Relaxed point defects in CuAl2 (I4/mcm)

Each is one defect in a periodic cell, named by the atoms that it adds and removes. Nearby atoms may have rearranged, and its site needn't be the most stable one. Unless it was free, the lattice is the bulk crystal's, which may come from another functional.

One interstitial P atom (Al64Cu32P), relaxed in r2SCAN with the lattice free:
97
Lattice="0 -12.0102 0 -6.0051 6.0051 9.7491 -24.0204 0 19.4981" pbc="T T T"
Al -2.03 -5.055 2.435
Al -2.032 0.944 2.451
Cu -2.996 -9.019 3.661
Cu -2.972 -3.006 3.661
Al -4.99 -8.062 4.887
Al -3.928 -5.042 4.859
Al -4.98 -2.003 4.865
Al -3.936 0.945 4.879
Cu -5.936 -6.012 6.096
Cu -5.982 -0.007 6.096
Al -4.99 -3.962 7.305
Al -6.939 -2.014 7.305
Al -8.019 0.937 7.332
Al -4.98 1.989 7.327
Al -6.867 -8.134 7.393
Al -7.687 -4.71 7.491
Cu -5.982 -0.019 8.531
Cu -8.972 -9.043 8.563
Cu -5.958 -6.029 8.563
Cu -9.006 -2.981 8.563
Al -11.027 -2.035 9.748
Al -6.95 2.021 9.748
Al -8.035 -6.966 9.771
Al -9.943 -5.058 9.771
Al -8.032 -0.96 9.756
Al -9.946 0.946 9.756
Al -11.087 -8.11 9.908
Al -6.891 -3.914 9.908
Cu -12 -6.01 10.988
Cu -8.991 -3.001 10.988
Cu -11.982 -0.005 10.952
Cu -8.987 2.987 10.988
Al -12.896 -2.105 12.032
Al -12.956 -8.04 12.193
Al -14.037 -5.059 12.184
Al -11.004 -3.997 12.191
Al -9.942 -0.964 12.184
Al -14.04 0.947 12.169
Al -11.017 2.031 12.193
Al -9.94 5.047 12.2
Cu -14.977 -8.986 13.378
Cu -11.988 -6 13.41
Cu -15.011 -3.038 13.378
Cu -11.963 0.01 13.378
Al -13.692 -1.309 14.45
Al -16.296 1.295 14.45
Al -17.116 -2.129 14.548
Al -12.872 2.115 14.548
Al -17.044 -8.019 14.636
Al -14.024 -6.956 14.608
Al -15.964 -5.068 14.608
Al -12.944 -4.005 14.636
Cu -18.001 -6.012 15.845
Cu -14.994 -3.06 15.845
Cu -18.047 -0.007 15.845
P -14.994 -0.007 15.845
Cu -14.994 3.046 15.845
Al -19.003 -8.008 17.076
Al -20.047 -5.06 17.062
Al -17.044 -4.005 17.054
Al -18.993 -2.057 17.054
Al -20.055 0.963 17.082
Al -17.116 2.115 17.142
Al -15.964 5.054 17.082
Al -16.296 -1.309 17.24
Cu -21.011 -9.011 18.28
Cu -18 -6 18.28
Cu -20.987 -3.013 18.28
Cu -18.025 0.01 18.312
Al -23.014 -8.027 19.499
Al -20.048 -6.963 19.489
Al -21.95 -5.061 19.489
Al -18.984 -3.997 19.499
Al -23.027 -2.045 19.497
Al -20.046 -0.964 19.505
Al -21.953 0.95 19.505
Al -18.971 2.031 19.497
Cu -24.011 -6.014 20.701
Cu -20.997 -3.001 20.701
Cu -23.993 -0.009 20.737
Cu -21.001 2.987 20.702
Al -23.097 -3.914 21.782
Al -24.976 -8.051 21.942
Al -24.989 -2.022 21.94
Al -21.956 -0.96 21.933
Al -23.038 2.021 21.942
Al -21.953 5.044 21.918
Cu -24.03 -6.029 23.127
Cu -24.006 -0.019 23.159
Al -26.061 -6.982 24.357
Al -24.998 -3.962 24.385
Al -26.052 -0.959 24.377
Al -25.008 1.989 24.363
Cu -27.004 -3.005 25.594
Cu -27.004 2.991 25.594
Al -27.957 -0.959 26.811
Al -27.948 5.028 26.831
